Relaxed structures from a DFT study of a vacancy of N in free-standing monolayer ZrNCl (β)

They can include metastable forms and reference structures, such as a clean host or a free molecule. Learned potentials proposed many of the starting structures, and made any amorphous part.

A slab (Cl54N53Zr54, charge +1), relaxed in rev-vdW-DF2:
161
Lattice="16.242 9.3773 0 -16.242 9.3773 0 0 0 22" pbc="T T F"
Cl -3.593 2.081 7.908
Cl -0.017 2.093 7.864
Cl 3.626 2.093 7.864
Cl -9.032 5.219 7.902
Cl -5.412 5.208 7.9
Cl -1.794 5.196 7.908
Cl 1.804 5.156 7.923
Cl 5.403 5.196 7.908
Cl 9.021 5.208 7.9
Cl -7.232 8.338 7.902
Cl -3.609 8.332 7.9
Cl 0.004 8.323 7.902
Cl 3.605 8.323 7.902
Cl 7.218 8.331 7.9
Cl 10.841 8.338 7.902
Cl -10.874 8.362 7.923
Cl 14.484 8.362 7.923
Cl -9.041 11.459 7.908
Cl -5.418 11.462 7.9
Cl -1.802 11.464 7.9
Cl 1.805 11.464 7.9
Cl 5.411 11.464 7.9
Cl 9.027 11.462 7.9
Cl -3.601 14.597 7.901
Cl 0.007 14.603 7.908
Cl 3.603 14.603 7.908
Cl 1.805 17.693 7.864
Zr 1.805 1.042 9.559
Zr -1.797 1.045 9.712
Zr -7.219 4.168 9.698
Zr -3.612 4.169 9.698
Zr 0.001 4.16 9.713
Zr 3.608 4.16 9.713
Zr 7.221 4.169 9.698
Zr -12.639 7.299 9.712
Zr -9.024 7.294 9.702
Zr -5.414 7.294 9.698
Zr -1.804 7.292 9.699
Zr 1.805 7.293 9.702
Zr 5.413 7.292 9.699
Zr 9.023 7.294 9.698
Zr 12.633 7.294 9.702
Zr -10.836 10.422 9.713
Zr -7.221 10.42 9.699
Zr -3.609 10.419 9.697
Zr 0 10.419 9.698
Zr 3.61 10.419 9.698
Zr 7.219 10.419 9.697
Zr 10.83 10.419 9.699
Zr -5.414 13.545 9.698
Zr -1.804 13.547 9.699
Zr 1.805 13.542 9.698
Zr 5.413 13.547 9.699
Zr 0.006 16.676 9.712
N 0.082 0.047 10.21
N 1.805 3.031 10.211
N -5.41 3.126 10.155
N -1.796 3.12 10.165
N 5.404 3.12 10.165
N -3.608 6.248 10.155
N 0.003 6.239 10.157
N 3.607 6.24 10.157
N 7.217 6.248 10.155
N -10.838 6.26 10.157
N -7.22 6.252 10.155
N 10.829 6.252 10.154
N -12.715 9.425 10.21
N -9.036 9.381 10.157
N -5.417 9.378 10.154
N -1.804 9.375 10.154
N 1.805 9.376 10.154
N 5.413 9.375 10.154
N 9.026 9.377 10.153
N 12.645 9.381 10.157
N -7.223 12.504 10.155
N -3.608 12.505 10.153
N 0.002 12.506 10.155
N 3.607 12.506 10.155
N 7.217 12.505 10.153
N -1.795 15.637 10.156
N 1.805 15.64 10.164
N -7.215 4.166 11.869
N -3.601 4.163 11.87
N 0.008 4.173 11.875
N 3.601 4.173 11.875
N 7.21 4.163 11.87
N -12.624 7.298 11.874
N -9.02 7.292 11.872
N -5.411 7.292 11.869
N -1.802 7.293 11.871
N 1.805 7.298 11.872
N 5.412 7.293 11.871
N 9.02 7.292 11.869
N 12.629 7.291 11.871
N -10.828 10.41 11.875
N -7.221 10.417 11.871
N -3.609 10.419 11.868
N 0 10.423 11.869
N 3.61 10.423 11.869
N 7.219 10.419 11.868
N 10.83 10.417 11.871
N 14.437 10.409 11.874
N -5.417 13.543 11.869
N -1.805 13.548 11.87
N 5.415 13.548 11.87
N 1.805 13.555 11.87
N -0.009 16.675 11.874
Zr -5.414 3.124 12.326
Zr -1.809 3.128 12.326
Zr 5.418 3.128 12.326
Zr 1.804 3.171 12.322
Zr -10.817 6.246 12.33
Zr -7.213 6.248 12.326
Zr 10.822 6.248 12.326
Zr -3.608 6.252 12.326
Zr 0 6.264 12.331
Zr 3.609 6.264 12.331
Zr 7.217 6.252 12.326
Zr -12.594 9.355 12.322
Zr -9.013 9.371 12.331
Zr -5.411 9.376 12.325
Zr -1.805 9.38 12.325
Zr 1.805 9.384 12.326
Zr 5.414 9.38 12.325
Zr 9.021 9.376 12.325
Zr 12.622 9.37 12.33
Zr 16.203 9.355 12.321
Zr -7.219 12.501 12.326
Zr -3.612 12.501 12.325
Zr -0.001 12.504 12.325
Zr 3.611 12.504 12.326
Zr 7.221 12.501 12.325
Zr -1.816 15.623 12.33
Zr 1.804 15.624 12.325
Cl 0.103 2.024 14.051
Cl 3.505 2.024 14.051
Cl -3.587 2.08 14.127
Cl -9.02 5.208 14.126
Cl -5.406 5.205 14.124
Cl -1.79 5.192 14.127
Cl 1.805 5.213 14.136
Cl 5.399 5.193 14.127
Cl 9.016 5.205 14.124
Cl -10.825 8.334 14.136
Cl -7.216 8.333 14.126
Cl -3.606 8.333 14.124
Cl 0 8.339 14.126
Cl 3.609 8.339 14.126
Cl 7.216 8.333 14.124
Cl 10.826 8.333 14.126
Cl 14.434 8.334 14.135
Cl -14.438 8.455 14.051
Cl -9.046 11.456 14.127
Cl -5.418 11.46 14.124
Cl -1.804 11.466 14.124
Cl 1.805 11.471 14.124
Cl 5.413 11.466 14.124
Cl 9.028 11.46 14.124
Cl -3.612 14.586 14.126
Cl 0.007 14.609 14.127
Cl 3.602 14.608 14.127

A slab (Cl54N53Zr54, net moment 1 μB), relaxed in rev-vdW-DF2:
161
Lattice="16.242 9.3773 0 -16.242 9.3773 0 0 0 22" pbc="T T F"
Cl -3.593 2.082 7.902
Cl -0.016 2.096 7.86
Cl 3.625 2.094 7.859
Cl -9.032 5.219 7.895
Cl -5.411 5.208 7.897
Cl -1.793 5.197 7.905
Cl 1.804 5.156 7.918
Cl 5.402 5.197 7.905
Cl 9.02 5.208 7.897
Cl -7.23 8.338 7.898
Cl -3.608 8.331 7.894
Cl 0.004 8.322 7.898
Cl 3.605 8.322 7.898
Cl 7.217 8.331 7.894
Cl 10.839 8.338 7.897
Cl -10.872 8.362 7.918
Cl 14.481 8.361 7.918
Cl -9.04 11.46 7.902
Cl -5.418 11.462 7.897
Cl -1.802 11.463 7.897
Cl 1.804 11.462 7.894
Cl 5.411 11.463 7.896
Cl 9.027 11.462 7.897
Cl -3.602 14.596 7.895
Cl 0.006 14.601 7.903
Cl 3.603 14.601 7.903
Cl 1.805 17.692 7.855
Zr -14.438 10.413 9.561
Zr -1.801 1.047 9.718
Zr -7.221 4.169 9.705
Zr -3.611 4.166 9.705
Zr 0.006 4.16 9.72
Zr 3.603 4.16 9.72
Zr -12.641 7.3 9.717
Zr -9.024 7.29 9.709
Zr -5.411 7.295 9.705
Zr -1.806 7.293 9.706
Zr 1.804 7.29 9.71
Zr 5.416 7.293 9.706
Zr 9.02 7.295 9.705
Zr -10.832 10.424 9.719
Zr -7.223 10.421 9.706
Zr -3.61 10.416 9.704
Zr 0.002 10.42 9.705
Zr 3.607 10.42 9.705
Zr 7.218 10.416 9.704
Zr 10.832 10.421 9.706
Zr -9.023 13.543 9.705
Zr -5.412 13.546 9.705
Zr -1.806 13.548 9.705
Zr 1.805 13.539 9.704
Zr 5.415 13.548 9.705
Zr -3.61 16.667 9.708
Zr 0.009 16.677 9.717
N 0.07 0.049 10.202
N 1.805 3.02 10.209
N -5.415 3.129 10.154
N -1.789 3.125 10.162
N 5.397 3.124 10.163
N -3.607 6.243 10.154
N -0.003 6.242 10.157
N 3.612 6.243 10.157
N 7.217 6.242 10.155
N -10.843 6.262 10.155
N -7.215 6.255 10.153
N 10.823 6.254 10.153
N -12.705 9.429 10.202
N -9.033 9.374 10.155
N -5.421 9.379 10.153
N -1.8 9.378 10.153
N 1.805 9.37 10.154
N 5.408 9.377 10.153
N 9.03 9.38 10.153
N 12.643 9.374 10.155
N -7.219 12.507 10.154
N -3.607 12.5 10.152
N -0.003 12.507 10.153
N 3.612 12.508 10.153
N 7.217 12.5 10.152
N -1.791 15.64 10.154
N 1.806 15.632 10.16
N -7.211 4.162 11.875
N -3.599 4.168 11.875
N 0.008 4.171 11.881
N 3.601 4.17 11.881
N 7.209 4.168 11.876
N -12.619 7.297 11.877
N -9.02 7.296 11.877
N -5.415 7.289 11.875
N -1.798 7.29 11.877
N 1.805 7.302 11.877
N 5.407 7.291 11.877
N 9.024 7.288 11.875
N 12.63 7.296 11.876
N -10.833 10.405 11.879
N -7.215 10.415 11.876
N -3.608 10.424 11.874
N -0.005 10.421 11.875
N 3.614 10.42 11.875
N 7.219 10.425 11.874
N 10.824 10.416 11.876
N 14.441 10.405 11.879
N -5.422 13.541 11.874
N -1.801 13.544 11.876
N 5.409 13.545 11.876
N 1.805 13.56 11.874
N -0.014 16.675 11.877
Zr -5.411 3.123 12.323
Zr -1.81 3.125 12.322
Zr 1.804 3.167 12.321
Zr -10.815 6.245 12.327
Zr -7.215 6.247 12.324
Zr -3.608 6.255 12.323
Zr 0.003 6.263 12.328
Zr 3.606 6.262 12.328
Zr 7.216 6.254 12.324
Zr -12.604 9.355 12.315
Zr -9.014 9.374 12.327
Zr -5.409 9.375 12.323
Zr -1.807 9.379 12.323
Zr 1.804 9.387 12.324
Zr 5.417 9.379 12.323
Zr 9.018 9.375 12.323
Zr 12.623 9.374 12.326
Zr -10.823 12.503 12.322
Zr -7.222 12.5 12.323
Zr -3.612 12.505 12.323
Zr 0.002 12.503 12.323
Zr 3.608 12.503 12.323
Zr 7.22 12.505 12.323
Zr -5.417 15.624 12.323
Zr -1.817 15.622 12.326
Zr 1.804 15.63 12.32
Zr -0.028 18.733 12.314
Cl 0.104 2.025 14.057
Cl -3.585 2.08 14.136
Cl -9.021 5.209 14.137
Cl -5.405 5.205 14.132
Cl -1.788 5.191 14.133
Cl 1.804 5.211 14.145
Cl 5.397 5.191 14.135
Cl 9.015 5.205 14.131
Cl -10.829 8.336 14.141
Cl -7.216 8.333 14.134
Cl -3.605 8.332 14.135
Cl 0.001 8.337 14.134
Cl 3.608 8.338 14.134
Cl 7.215 8.333 14.135
Cl 10.826 8.333 14.134
Cl 14.438 8.334 14.139
Cl -14.437 8.452 14.064
Cl -12.739 11.397 14.057
Cl -9.047 11.456 14.137
Cl -5.418 11.46 14.132
Cl -1.803 11.466 14.131
Cl 1.804 11.47 14.134
Cl 5.413 11.466 14.132
Cl 9.028 11.46 14.132
Cl -3.612 14.586 14.136
Cl 0.008 14.611 14.133
Cl 3.6 14.61 14.133
